Relaxed structures from a DFT study of one Y atom on free-standing monolayer 1H-TaS2 with two S vacancies, one in each face and as close as they can be

They can include metastable forms and reference structures, such as a clean host or a free molecule. Learned potentials proposed many of the starting structures, and made any amorphous part.

A slab (S30Ta16Y, net moment 0.4 μB), relaxed in rev-vdW-DF2:
47
Lattice="13.3021 0 0 -6.6511 11.52 0 0 0 17" pbc="T T F"
S 3.278 0.029 6.466
S 6.646 0.006 6.478
S 10.028 0.015 6.506
S 1.665 2.834 6.472
S 11.654 2.836 6.454
S 4.978 2.878 6.478
S 8.326 2.897 6.526
S 0.017 5.771 6.505
S 3.326 5.761 6.476
S 6.667 5.775 6.515
S 9.96 5.755 6.509
S -1.648 8.645 6.509
S 1.689 8.654 6.502
S 5.023 8.677 6.509
S 8.279 8.673 6.456
Ta 1.569 0.906 7.969
Ta 11.75 0.923 7.958
Ta 5.006 0.975 8.044
Ta 8.286 0.959 8.046
Ta -0.001 3.796 8.027
Ta 3.35 3.861 8.048
Ta 4.972 6.685 8.049
Ta -3.365 9.625 8.023
Ta 6.674 9.726 7.956
Ta 6.609 3.833 8.065
Ta 10.027 3.827 8.066
Ta -1.669 6.702 8.061
Ta 1.701 6.734 8.06
Ta 8.324 6.757 8.067
Ta 0.035 9.625 8.057
Ta 3.35 9.617 8.072
S 3.221 0.027 9.568
S 6.631 0.013 9.63
S 10.007 0.064 9.638
S -1.572 2.75 9.616
S 1.633 2.783 9.569
S 4.959 2.864 9.631
S 8.327 2.89 9.603
S 0.018 5.743 9.602
S 3.324 5.745 9.638
S 6.665 5.78 9.615
S 9.969 5.759 9.633
S 5.055 8.64 9.637
S -1.673 8.662 9.592
S 1.684 8.654 9.637
S -5.06 8.786 9.61
Y 5.677 10.964 10.546

A slab (S30Ta16Y, net moment 0.3 μB), relaxed in rev-vdW-DF2:
47
Lattice="13.3021 0 0 -6.6511 11.52 0 0 0 17" pbc="T T F"
S 6.645 0.001 6.509
S 1.647 2.816 6.507
S 4.982 2.841 6.513
S 8.305 2.845 6.527
S 11.651 2.81 6.505
S 0 5.713 6.5
S 3.324 5.743 6.473
S 9.968 5.744 6.478
S 6.648 5.752 6.478
S -1.661 8.608 6.508
S 1.661 8.604 6.503
S 5.028 8.644 6.47
S 8.263 8.649 6.464
S -3.372 11.517 6.455
S 3.37 11.513 6.454
Ta 1.564 0.862 7.953
Ta 11.727 0.866 7.958
Ta 9.965 3.847 8.047
Ta 3.347 3.856 8.047
Ta 4.982 6.671 8.047
Ta 8.309 6.681 8.043
Ta -3.369 9.605 8.022
Ta 3.361 9.606 8.026
Ta 6.65 9.691 7.966
Ta 4.96 0.916 8.066
Ta 8.348 0.905 8.066
Ta -0.004 3.795 8.07
Ta 6.634 3.862 8.065
Ta -1.668 6.659 8.056
Ta 1.67 6.663 8.058
Ta 0.012 9.598 8.06
S 1.696 2.806 9.634
S 4.975 2.841 9.615
S 8.311 2.847 9.603
S 11.599 2.804 9.639
S -0.002 5.718 9.636
S 3.336 5.752 9.637
S 6.649 5.776 9.63
S 9.954 5.754 9.629
S -1.688 8.621 9.59
S 1.685 8.615 9.601
S 5.056 8.698 9.567
S 8.236 8.7 9.567
S -3.491 11.492 9.609
S -0.006 11.51 9.632
S 3.481 11.489 9.615
Y -0.001 1.106 10.546

A slab (S30Ta16Y), relaxed in rev-vdW-DF2:
47
Lattice="13.3021 0 0 -6.6511 11.52 0 0 0 17" pbc="T T F"
S 4.483 9.117 6.13
S 10.017 0.248 6.996
S -1.663 3.093 7.045
S 1.783 3.073 7.104
S 1.519 8.618 7.076
S 6.644 0.094 7.223
S -0.008 5.885 7.19
S -1.745 8.696 7.249
S -3.361 11.499 7.229
S 5.054 2.912 7.341
S 8.294 2.953 7.288
S 9.854 5.891 7.343
S 3.586 5.987 7.538
Ta 5.75 8.02 7.636
S 6.683 5.799 7.657
S 7.943 8.911 7.715
Ta 3.301 9.675 8.307
Ta 11.73 1.228 8.495
Ta 1.726 1.207 8.595
Ta 8.401 0.96 8.744
Ta 0.043 3.947 8.691
Ta -0.013 9.675 8.731
Ta 4.981 0.973 8.827
Ta 10.006 3.874 8.801
Ta 1.626 6.735 8.791
Ta -1.686 6.778 8.824
Ta 3.374 3.846 8.881
Ta -3.285 9.593 8.926
Ta 6.709 3.735 9.003
Ta 8.469 6.731 9.167
Ta 5.052 6.16 9.658
S 4.872 8.536 9.882
Y 6.842 10.219 9.938
S 3.731 11.429 10.078
S -1.54 2.83 10.245
S 1.796 8.753 10.161
S 6.735 0.008 10.33
S 1.604 2.864 10.311
S -0.009 5.795 10.343
S 3.071 0.048 10.362
S 8.485 2.763 10.419
S -1.555 8.696 10.398
S 4.968 2.792 10.487
S -3.154 5.672 10.505
S 3.026 5.662 10.674
S -4.704 8.565 10.813
S 6.947 5.564 10.87

A slab (S30Ta16Y), relaxed in rev-vdW-DF2:
47
Lattice="13.3021 0 0 -6.6511 11.52 0 0 0 17" pbc="T T F"
S 4.612 9.452 6.186
S 7.845 8.027 6.62
Ta 5.522 7.522 7.115
S 1.533 8.643 7.212
S 10.112 0.422 7.312
S -3.245 5.754 7.391
S 0.033 5.809 7.415
S 6.61 0.09 7.488
S 8.351 2.892 7.546
S -1.553 3.025 7.461
S 3.515 5.87 7.524
S -1.732 8.743 7.473
S 4.972 2.814 7.588
S 1.698 2.936 7.556
S 6.653 5.426 7.551
S -3.692 11.425 7.611
Y 6.955 10.176 7.808
Ta 3.239 9.81 8.409
Ta 8.345 6.625 8.842
Ta 1.671 6.785 8.948
Ta 8.353 0.96 9.043
Ta 11.73 1.244 9.022
Ta -1.622 6.791 8.984
Ta 0.055 9.672 8.97
Ta 4.952 0.931 9.134
Ta 3.392 3.839 9.148
Ta 10.022 3.914 9.059
Ta 0.055 4.003 9.096
Ta 6.691 3.722 9.204
Ta 1.726 1.282 9.281
S 5.208 8.686 9.272
Ta -3.106 9.668 9.258
Ta 5.082 6.255 9.476
S 8.127 8.831 9.992
S 1.927 8.778 10.32
S 3.586 11.42 10.363
S -3.298 5.907 10.53
S 6.718 0.006 10.607
S 0.037 5.929 10.592
S 4.993 2.815 10.739
S 8.467 2.815 10.667
S -1.601 2.968 10.666
S -1.49 8.686 10.681
S 3.24 0.047 10.793
S 1.673 3.063 10.814
S 6.933 5.699 10.779
S 3.177 5.853 10.764

A slab (S30Ta16Y), relaxed in rev-vdW-DF2:
47
Lattice="13.3021 0 0 -6.6511 11.52 0 0 0 17" pbc="T T F"
S 4.513 9.146 6.166
S 9.787 0.238 6.929
S -1.832 3.257 6.987
S 1.601 8.567 7.16
S 6.642 0.077 7.314
S 8.114 3.032 7.299
S 0.101 5.766 7.252
S -1.601 8.644 7.292
S -3.061 11.402 7.29
S -3.427 5.966 7.356
S 4.708 2.846 7.502
S 6.618 5.921 7.629
Ta 5.95 8.241 7.646
S -5.105 8.988 7.648
S 0.283 1.019 7.656
S 3.443 5.808 7.67
Ta 3.373 9.716 8.345
Ta 11.356 1.304 8.392
Ta 2.418 1.657 8.376
Ta 0.018 3.8 8.649
Ta 8.322 1.062 8.785
Ta 9.9 3.924 8.778
Ta 0.086 9.632 8.818
Ta -1.602 6.746 8.854
Ta 1.649 6.783 8.94
Ta 5.155 0.935 9.04
Ta -3.063 9.553 9.001
Ta 6.642 3.83 9.08
Ta 8.466 6.83 9.145
Ta 3.533 3.965 9.322
Ta 5.066 6.442 9.566
Y 7.191 10.5 9.744
S 5.106 8.849 9.916
S 10.239 0.001 10.089
S -1.613 2.844 10.22
S 1.929 8.804 10.242
S 3.073 0.123 10.294
S 0.014 5.624 10.344
S 1.603 2.825 10.364
S 8.426 2.878 10.454
S -3.153 5.711 10.486
S -1.416 8.628 10.496
S 0.216 11.471 10.473
S 5.136 2.795 10.726
S 6.903 5.704 10.82
S 3.08 5.901 10.834
S -4.644 8.638 10.794

A slab (S30Ta16Y), relaxed in rev-vdW-DF2:
47
Lattice="13.3021 0 0 -6.6511 11.52 0 0 0 17" pbc="T T F"
S 9.699 0.181 6.512
S -1.695 2.997 6.606
S 1.772 3.105 6.604
S 0.005 5.841 6.744
S 1.626 8.644 6.687
S -3.405 11.399 6.747
S 6.539 0.054 6.79
S -1.727 8.63 6.81
S 5.033 2.918 6.9
S 8.235 2.967 6.869
S 9.863 5.827 6.942
S 5.551 10.422 7.04
S 3.648 6.12 7.098
S 6.672 5.802 7.228
S 8.091 8.641 7.243
Ta 5.685 8.019 7.379
Ta 11.537 1.053 7.985
Ta 1.848 1.269 8.102
Ta 3.245 9.748 8.062
Ta 0.001 3.878 8.236
Ta 8.285 0.971 8.317
Ta -0.034 9.634 8.301
Ta 4.88 0.978 8.373
Ta 3.37 3.848 8.44
Ta 9.972 3.836 8.385
Ta -1.637 6.711 8.386
Ta 1.625 6.738 8.362
Ta -3.258 9.515 8.492
Ta 6.665 3.762 8.591
Ta 8.44 6.679 8.771
Ta 5.089 6.162 9.255
Y 6.971 10.102 9.446
S 4.878 8.569 9.638
S 10.141 0.018 9.737
S -1.549 2.73 9.748
S 1.746 8.723 9.795
S 1.592 2.851 9.875
S 0.001 5.718 9.903
S -3.634 11.507 9.915
S -0.035 11.51 9.891
S 4.921 2.772 10.046
S 8.429 2.755 9.993
S -1.543 8.637 9.965
S -3.127 5.612 10.069
S 3.017 5.673 10.221
S -4.629 8.478 10.425
S 6.959 5.526 10.488

A slab (S30Ta16Y), relaxed in rev-vdW-DF2:
47
Lattice="13.3021 0 0 -6.6511 11.52 0 0 0 17" pbc="T T F"
Y -5.72 10.937 6.453
S 6.634 0.009 7.371
S 10.048 0.022 7.429
S 3.257 0.053 7.351
S 1.539 2.746 7.384
S 11.632 2.777 7.435
S 4.935 2.88 7.398
S 8.303 2.857 7.379
S -0.048 5.735 7.394
S 9.943 5.741 7.368
S 3.301 5.758 7.362
S 6.6 5.775 7.382
S -1.721 8.644 7.37
S 8.218 8.627 7.375
S 1.642 8.655 7.408
S 5.03 8.782 7.389
Ta 3.246 3.832 8.933
Ta 6.655 3.839 8.938
Ta -1.714 6.715 8.946
Ta 1.639 6.695 8.936
Ta 4.945 6.751 8.934
Ta -3.377 9.62 8.932
Ta -0.059 9.617 8.944
Ta 1.514 0.915 9.038
Ta 4.978 0.944 8.952
Ta 11.707 0.899 9.029
Ta 8.269 0.96 8.957
Ta -0.031 3.792 8.972
Ta 9.917 3.859 8.959
Ta 8.292 6.664 8.959
Ta 3.341 9.626 8.977
Ta 6.599 9.717 9.052
S 3.234 0.009 10.501
S 6.614 0.002 10.522
S 9.99 0.025 10.535
S 1.617 2.829 10.543
S 11.604 2.825 10.527
S 4.935 2.886 10.474
S 8.282 2.867 10.518
S -0.043 5.761 10.501
S 3.307 5.751 10.494
S 6.592 5.768 10.495
S 9.943 5.758 10.532
S -1.724 8.647 10.499
S 1.618 8.638 10.489
S 4.988 8.662 10.547
S 8.252 8.668 10.494

A slab (S30Ta16Y), relaxed in rev-vdW-DF2:
47
Lattice="13.3021 0 0 -6.6511 11.52 0 0 0 17" pbc="T T F"
S 0.035 0.091 6.407
S 3.419 0.07 6.574
S 9.957 0.055 6.599
S -1.622 2.97 6.561
S 0.07 5.859 6.629
S -4.93 8.643 6.59
S 6.676 0.073 6.689
S 5.013 2.916 6.705
S 8.349 2.969 6.732
S -3.306 5.811 6.686
S 3.337 5.806 6.682
S 6.705 5.82 6.683
S -1.61 8.683 6.672
S 1.705 8.697 6.681
S 5.02 8.656 6.661
Ta 11.679 0.98 7.987
Ta 1.7 0.677 8.056
Ta 6.743 9.733 8.051
Ta 8.347 1.014 8.234
Ta -0.19 4.088 8.213
Ta 5.057 6.723 8.24
Ta -1.646 6.757 8.235
Ta -3.325 9.643 8.173
Ta 0.033 9.656 8.241
Ta 3.388 9.669 8.206
Ta 5.011 1.006 8.261
Ta 6.656 3.945 8.282
Ta 10.073 3.916 8.258
Ta 3.6 4.054 8.332
Ta 1.701 6.805 8.261
Ta 8.359 6.787 8.25
S 1.654 2.849 9.059
S 3.246 0.028 9.788
S 6.674 0.066 9.806
S 10.046 0.101 9.776
S -1.547 2.745 9.764
S 8.37 2.949 9.794
S -3.296 5.827 9.825
S 6.716 5.85 9.841
S -1.657 8.71 9.773
S 1.735 8.728 9.804
S 5.101 8.717 9.783
S -5.009 8.798 9.757
S 5.057 2.9 9.883
S 0.029 5.831 9.851
S 3.37 5.875 9.886
Y 5.776 11.07 10.593
